Relaxed structures: Fd-3m C(100) on R-3m CdCN2(01-12)

6 cells of C(100) on 2 of CdCN2(01-12), with [001] along [2-1-10]; the film is strained by −0.7% and −1.2% in the plane and +0.3% along its normal. The learned potential PET-MAD placed the film on the substrate, for up to three pairs of terminations. DFT then relaxed up to 6 Å on each side of the interface, with the rest of the substrate held and the rest of the film rigid, and the same atoms of each slab alone.

The interface (C110Cd14H12N28), relaxed in r2SCAN+rVV10:
164
Lattice="3.5329 0 0 0 10.5452 0 0 0 48" pbc="T T F"
N 1.77 1.879 7.191
N 1.77 7.151 7.191
C 1.769 0.704 7.503
C 1.769 5.977 7.503
Cd 0.003 3.27 7.59
Cd 0.003 8.543 7.59
N 1.769 4.783 7.84
N 1.769 10.055 7.84
N 3.532 3.132 9.942
N 3.532 8.405 9.942
Cd 1.765 4.621 10.279
Cd 1.765 9.894 10.279
C 0 1.978 10.35
C 0 7.251 10.35
N 0.001 0.822 10.757
N 0.001 6.094 10.757
N 1.766 4.309 12.64
N 1.766 9.581 12.64
Cd 0 0.538 13.116
C 1.766 3.175 13.116
Cd 0 5.811 13.116
C 1.766 8.447 13.116
N 1.766 2.04 13.591
N 1.766 7.313 13.591
N 0 0.22 15.461
N 0 5.492 15.461
Cd 1.766 1.722 15.937
C 0 4.358 15.937
Cd 1.766 6.994 15.937
C 0 9.631 15.937
N 0 3.224 16.413
N 0 8.496 16.413
N 1.766 1.403 18.283
N 1.766 6.676 18.283
C 1.766 0.269 18.758
Cd 0 2.905 18.758
C 1.766 5.542 18.758
Cd 0 8.178 18.758
N 1.766 4.407 19.234
N 1.766 9.68 19.234
N 3.35 7.879 21.045
N 0.188 2.535 21.064
C 0.085 6.767 21.486
C 3.476 1.46 21.589
Cd 1.974 4.013 21.596
Cd 1.588 9.29 21.616
N 0.343 5.657 21.93
N 3.25 0.368 22.112
N 2.469 3.879 23.811
N 1.112 8.946 23.852
Cd 0.557 5.481 24.128
Cd 3.068 0.114 24.281
C 2.305 3.334 24.937
C 1.407 8.405 24.944
N 2.318 7.232 25.101
N 1.602 2.183 25.255
C 1.016 1.827 26.338
C 2.915 3.807 26.301
C 0.522 4.968 26.287
C 2.392 10.225 26.34
C 2.568 7.065 26.357
C 1.229 9.003 26.352
C 0.019 2.644 27.124
C 1.711 4.391 27.137
C 3.449 6.107 27.11
C 1.714 0.773 27.151
C 1.795 7.936 27.246
C 0.001 9.619 27.151
C 2.64 1.73 28.02
C 0.9 3.478 28.071
C 2.56 5.285 28.064
C 0.848 7.012 28.054
C 2.696 8.743 28.123
C 0.831 10.526 28.08
C 1.756 2.602 28.947
C 3.502 4.376 28.94
C 3.505 0.857 28.951
C 1.722 6.136 28.96
C 3.526 7.87 28.985
C 1.758 9.645 28.968
C 0.864 1.73 29.845
C 2.634 3.489 29.842
C 0.85 5.25 29.847
C 2.624 7.003 29.859
C 0.876 8.758 29.86
C 2.624 10.528 29.853
C 1.746 0.854 30.742
C 3.512 2.612 30.742
C 1.746 4.369 30.742
C 3.512 6.127 30.742
C 1.746 7.884 30.742
C 3.512 9.642 30.742
C 2.629 1.733 31.634
C 0.863 3.49 31.634
C 2.629 5.248 31.634
C 0.863 7.005 31.634
C 2.629 8.763 31.634
C 0.863 10.521 31.634
C 3.512 0.854 32.527
C 1.746 2.612 32.527
C 3.512 4.369 32.527
C 1.746 6.127 32.527
C 3.512 7.884 32.527
C 1.746 9.642 32.527
C 0.863 1.733 33.419
C 2.629 3.49 33.419
C 0.863 5.248 33.419
C 2.629 7.005 33.419
C 0.863 8.763 33.419
C 2.629 10.521 33.419
C 1.746 0.854 34.311
C 3.512 2.612 34.311
C 1.746 4.369 34.311
C 3.512 6.127 34.311
C 1.746 7.884 34.311
C 3.512 9.642 34.311
C 2.629 1.733 35.204
C 0.863 3.49 35.204
C 2.629 5.248 35.204
C 0.863 7.005 35.204
C 2.629 8.763 35.204
C 0.863 10.521 35.204
C 3.513 0.854 36.092
C 1.746 2.612 36.092
C 3.513 4.369 36.092
C 1.746 6.127 36.092
C 3.513 7.884 36.092
C 1.746 9.642 36.092
C 0.863 1.733 36.982
C 2.63 3.491 36.982
C 0.863 5.248 36.982
C 2.63 7.006 36.982
C 0.863 8.764 36.982
C 2.63 10.521 36.982
C 1.746 0.853 37.867
C 3.512 2.611 37.867
C 1.746 4.368 37.867
C 3.512 6.126 37.867
C 1.746 7.883 37.867
C 3.512 9.641 37.867
C 2.627 1.73 38.769
C 0.861 3.488 38.769
C 2.627 5.245 38.769
C 0.861 7.003 38.769
C 2.627 8.76 38.769
C 0.861 10.518 38.769
C 0.085 0.959 39.605
C 1.851 2.717 39.605
C 0.085 4.474 39.605
C 1.851 6.232 39.605
C 0.085 7.989 39.605
C 1.851 9.747 39.605
H 0.79 1.678 39.853
H 2.556 3.436 39.853
H 0.79 5.193 39.853
H 2.556 6.951 39.853
H 0.79 8.708 39.853
H 2.556 10.466 39.853
H 3.355 0.68 40.628
H 1.588 2.438 40.628
H 3.355 4.196 40.628
H 1.588 5.953 40.628
H 3.355 7.71 40.628
H 1.588 9.468 40.628

The strained slab of Fd-3m C(100) alone (C96H12), relaxed in r2SCAN+rVV10:
108
Lattice="3.5329 0 0 0 10.5452 0 0 0 28" pbc="T T F"
C 3.453 0.368 6.909
C 0.899 1.344 6.91
C 3.455 3.886 6.911
C 0.901 4.861 6.911
C 3.456 7.402 6.908
C 0.903 8.377 6.909
C 2.176 0.855 7.584
C 0.411 2.615 7.588
C 2.178 4.375 7.585
C 0.412 6.132 7.587
C 2.179 7.888 7.584
C 0.41 9.645 7.588
C 2.998 1.796 8.529
C 1.356 3.433 8.528
C 3.003 5.312 8.53
C 1.357 6.95 8.531
C 3 8.826 8.532
C 1.354 10.463 8.531
C 0.41 0.859 9.4
C 0.413 4.371 9.401
C 0.412 7.888 9.401
C 2.177 2.615 9.459
C 2.179 6.129 9.459
C 2.176 9.644 9.46
C 1.289 1.73 10.321
C 3.066 3.499 10.32
C 1.29 5.246 10.32
C 3.067 7.014 10.32
C 1.289 8.76 10.322
C 3.066 10.529 10.32
C 2.178 0.857 11.211
C 0.411 2.614 11.211
C 2.178 4.372 11.211
C 0.411 6.129 11.211
C 2.178 7.887 11.211
C 0.411 9.645 11.211
C 3.061 1.736 12.103
C 1.295 3.493 12.103
C 3.061 5.251 12.103
C 1.295 7.008 12.103
C 3.061 8.766 12.103
C 1.295 10.523 12.103
C 0.411 0.857 12.996
C 2.178 2.614 12.996
C 0.411 4.372 12.996
C 2.178 6.129 12.996
C 0.411 7.887 12.996
C 2.178 9.645 12.996
C 1.295 1.736 13.888
C 3.061 3.493 13.888
C 1.295 5.251 13.888
C 3.061 7.008 13.888
C 1.295 8.766 13.888
C 3.061 10.523 13.888
C 2.178 0.857 14.78
C 0.411 2.614 14.78
C 2.178 4.372 14.78
C 0.411 6.129 14.78
C 2.178 7.887 14.78
C 0.411 9.645 14.78
C 3.061 1.736 15.673
C 1.295 3.493 15.673
C 3.061 5.251 15.673
C 1.295 7.008 15.673
C 3.061 8.766 15.673
C 1.295 10.523 15.673
C 0.412 0.857 16.561
C 2.178 2.615 16.561
C 0.412 4.372 16.561
C 2.178 6.13 16.561
C 0.412 7.887 16.561
C 2.178 9.645 16.561
C 1.295 1.736 17.451
C 3.062 3.494 17.451
C 1.295 5.251 17.451
C 3.062 7.009 17.451
C 1.295 8.766 17.451
C 3.062 10.524 17.451
C 2.178 0.856 18.336
C 0.411 2.613 18.336
C 2.178 4.371 18.336
C 0.411 6.128 18.336
C 2.178 7.886 18.336
C 0.411 9.643 18.336
C 3.059 1.733 19.237
C 1.293 3.49 19.237
C 3.059 5.248 19.237
C 1.293 7.005 19.237
C 3.059 8.763 19.237
C 1.293 10.521 19.237
C 0.517 0.962 20.074
C 2.283 2.719 20.074
C 0.517 4.477 20.074
C 2.283 6.234 20.074
C 0.517 7.992 20.074
C 2.283 9.749 20.074
H 1.222 1.681 20.322
H 2.988 3.438 20.322
H 1.222 5.196 20.322
H 2.988 6.954 20.322
H 1.222 8.711 20.322
H 2.988 10.469 20.322
H 0.254 0.683 21.096
H 2.02 2.441 21.096
H 0.254 4.198 21.096
H 2.02 5.956 21.096
H 0.254 7.713 21.096
H 2.02 9.471 21.096
